Relaxed structures from a DFT study of Fe on Co's site at the prismatic ⟨a⟩ edge dislocation in Co (P63/mmc)

They can include metastable forms and reference structures, such as a clean host or a free molecule. Learned potentials proposed many of the starting structures, and made any amorphous part.

The defect in the perfect supercell (Co255Fe, net moment 424.6 μB), relaxed in RPBE with the first 38 atoms held:
256
Lattice="20.1267 0 0 10.0633 17.4302 0 0 0 8.156" pbc="T T T"
Co 10.063 1.453 0
Co 10.063 5.81 0
Co 8.805 7.989 0
Co 11.321 7.989 0
Co 15.095 10.168 0
Co 25.159 10.168 0
Co 18.869 12.346 0
Co 21.385 12.346 0
Co 20.127 14.525 0
Co 10.063 2.905 2.039
Co 10.063 7.263 2.039
Co 6.29 9.441 2.039
Co 13.837 9.441 2.039
Co 17.611 11.62 2.039
Co 20.127 11.62 2.039
Co 22.643 11.62 2.039
Co 18.869 13.799 2.039
Co 21.385 13.799 2.039
Co 20.127 15.978 2.039
Co 10.063 1.453 4.078
Co 10.063 5.81 4.078
Co 8.805 7.989 4.078
Co 11.321 7.989 4.078
Co 15.095 10.168 4.078
Co 25.159 10.168 4.078
Co 18.869 12.346 4.078
Co 21.385 12.346 4.078
Co 20.127 14.525 4.078
Co 10.063 2.905 6.117
Co 10.063 7.263 6.117
Co 6.29 9.441 6.117
Co 13.837 9.441 6.117
Co 17.611 11.62 6.117
Co 20.127 11.62 6.117
Co 22.643 11.62 6.117
Co 18.869 13.799 6.117
Co 21.385 13.799 6.117
Co 20.127 15.978 6.117
Co 2.529 1.453 0
Co 5.034 1.453 0
Co 7.55 1.453 0
Co 12.58 1.454 0
Co 15.097 1.454 0
Co 17.603 1.454 0
Co 3.779 3.634 0
Co 6.292 3.632 0
Co 8.807 3.632 0
Co 11.323 3.632 0
Co 13.838 3.633 0
Co 16.352 3.635 0
Co 18.866 3.643 0
Co 21.392 3.643 0
Co 5.034 5.812 0
Co 7.548 5.811 0
Co 12.58 5.812 0
Co 15.096 5.812 0
Co 17.613 5.812 0
Co 20.128 5.816 0
Co 22.644 5.812 0
Co 6.291 7.99 0
Co 13.838 7.99 0
Co 16.354 7.991 0
Co 18.87 7.991 0
Co 21.387 7.992 0
Co 23.902 7.991 0
Co 7.55 10.169 0
Co 10.065 10.168 0
Co 12.581 10.168 0
Co 17.612 10.169 0
Co 20.128 10.169 0
Co 22.645 10.169 0
Co 8.807 12.347 0
Co 11.324 12.347 0
Co 13.839 12.346 0
Co 16.355 12.347 0
Co 23.903 12.348 0
Co 26.418 12.347 0
Co 10.066 14.523 0
Co 12.582 14.526 0
Co 15.098 14.525 0
Co 17.613 14.526 0
Co 22.644 14.526 0
Co 25.16 14.526 0
Co 27.677 14.527 0
Co 11.33 16.696 0
Co 13.843 16.703 0
Co 16.356 16.704 0
Co 18.871 16.704 0
Co 21.387 16.705 0
Co 23.902 16.705 0
Co 26.415 16.703 0
Co 28.929 16.697 0
Co 3.775 0.723 2.039
Co 6.289 0.725 2.039
Co 8.804 0.725 2.039
Co 11.319 0.726 2.039
Co 13.834 0.726 2.039
Co 16.348 0.723 2.039
Co 2.509 2.901 2.033
Co 5.029 2.903 2.04
Co 7.545 2.904 2.039
Co 12.578 2.905 2.039
Co 15.094 2.904 2.04
Co 17.613 2.902 2.033
Co 3.771 5.082 2.04
Co 6.287 5.082 2.039
Co 8.803 5.083 2.039
Co 11.319 5.083 2.039
Co 13.835 5.083 2.039
Co 16.351 5.082 2.04
Co 18.867 5.087 2.039
Co 21.382 5.086 2.039
Co 5.03 7.261 2.039
Co 7.545 7.261 2.039
Co 12.578 7.262 2.039
Co 15.093 7.262 2.039
Co 17.608 7.263 2.039
Co 20.125 7.265 2.04
Co 22.641 7.263 2.039
Co 8.804 9.44 2.039
Co 11.32 9.441 2.039
Co 16.351 9.441 2.039
Co 18.867 9.442 2.039
Co 21.383 9.442 2.039
Co 23.899 9.44 2.039
Co 7.546 11.62 2.039
Co 10.062 11.619 2.039
Co 12.578 11.619 2.039
Co 15.094 11.619 2.039
Co 25.157 11.618 2.039
Co 8.804 13.799 2.04
Co 11.319 13.799 2.04
Co 13.836 13.796 2.039
Co 16.352 13.797 2.039
Co 23.899 13.798 2.039
Co 26.414 13.797 2.039
Co 10.062 15.981 2.033
Co 12.581 15.975 2.039
Co 15.096 15.975 2.04
Co 17.611 15.976 2.039
Co 22.641 15.977 2.039
Co 25.155 15.976 2.04
Co 27.669 15.975 2.039
Co 1.262 0.721 2.06
Co 18.86 0.722 2.06
Co 20.124 2.911 2.06
Co 2.523 1.455 4.078
Co 5.035 1.453 4.078
Co 7.55 1.454 4.078
Co 12.58 1.454 4.078
Co 15.095 1.454 4.078
Co 17.608 1.455 4.078
Co 20.129 1.454 4.078
Co 3.775 3.632 4.078
Co 6.292 3.632 4.078
Co 8.807 3.632 4.078
Co 11.323 3.632 4.078
Co 13.839 3.633 4.078
Co 16.355 3.632 4.078
Co 18.867 3.637 4.078
Co 21.39 3.636 4.078
Co 5.034 5.811 4.078
Co 7.548 5.811 4.078
Co 12.58 5.811 4.078
Co 15.096 5.812 4.078
Co 17.612 5.813 4.078
Co 20.128 5.812 4.078
Co 22.645 5.813 4.078
Co 6.291 7.99 4.078
Co 13.838 7.99 4.078
Co 16.354 7.991 4.078
Co 18.87 7.991 4.078
Co 21.387 7.991 4.078
Co 23.903 7.99 4.078
Co 7.55 10.169 4.078
Co 10.065 10.168 4.078
Co 12.581 10.168 4.078
Co 17.612 10.169 4.078
Co 20.128 10.169 4.078
Co 22.644 10.169 4.078
Co 8.808 12.347 4.078
Co 11.323 12.347 4.078
Co 13.839 12.346 4.078
Co 16.355 12.347 4.078
Co 23.903 12.348 4.078
Co 26.418 12.347 4.078
Co 10.066 14.527 4.078
Co 12.582 14.524 4.078
Co 15.098 14.525 4.078
Co 17.613 14.526 4.078
Co 22.644 14.526 4.078
Co 25.16 14.526 4.078
Co 27.676 14.525 4.078
Co 11.325 16.7 4.078
Co 13.84 16.705 4.078
Co 16.356 16.705 4.078
Co 18.871 16.704 4.078
Co 21.387 16.705 4.078
Co 23.902 16.705 4.078
Co 26.419 16.705 4.078
Co 28.933 16.7 4.078
Co 1.262 0.721 6.096
Co 3.775 0.722 6.117
Co 6.289 0.725 6.117
Co 8.804 0.725 6.117
Co 11.319 0.726 6.117
Co 13.834 0.726 6.117
Co 16.348 0.723 6.117
Co 18.861 0.722 6.096
Co 2.509 2.901 6.123
Co 5.028 2.903 6.116
Co 7.545 2.904 6.117
Co 12.578 2.905 6.117
Co 15.094 2.904 6.116
Co 17.613 2.902 6.123
Co 20.124 2.911 6.096
Co 3.771 5.082 6.116
Co 6.287 5.082 6.117
Co 8.803 5.083 6.117
Co 11.319 5.083 6.117
Co 13.835 5.083 6.117
Co 16.351 5.082 6.116
Co 18.867 5.087 6.117
Co 21.382 5.087 6.117
Co 5.03 7.261 6.117
Co 7.545 7.261 6.117
Co 12.578 7.262 6.117
Co 15.093 7.262 6.117
Co 17.608 7.263 6.117
Co 20.125 7.265 6.116
Co 22.641 7.263 6.117
Co 8.804 9.44 6.117
Co 11.32 9.441 6.117
Co 16.351 9.441 6.117
Co 18.867 9.442 6.117
Co 21.383 9.442 6.117
Co 23.899 9.44 6.117
Co 7.547 11.62 6.117
Co 10.062 11.619 6.117
Co 12.578 11.619 6.117
Co 15.094 11.619 6.117
Co 25.157 11.618 6.117
Co 8.804 13.799 6.116
Co 11.319 13.799 6.116
Co 13.836 13.796 6.117
Co 16.352 13.797 6.117
Co 23.899 13.798 6.117
Co 26.414 13.797 6.117
Co 10.062 15.981 6.123
Co 12.581 15.975 6.117
Co 15.096 15.975 6.116
Co 17.611 15.976 6.117
Co 22.641 15.977 6.117
Co 25.155 15.976 6.116
Co 27.669 15.975 6.117
Fe 20.131 1.455 8.155
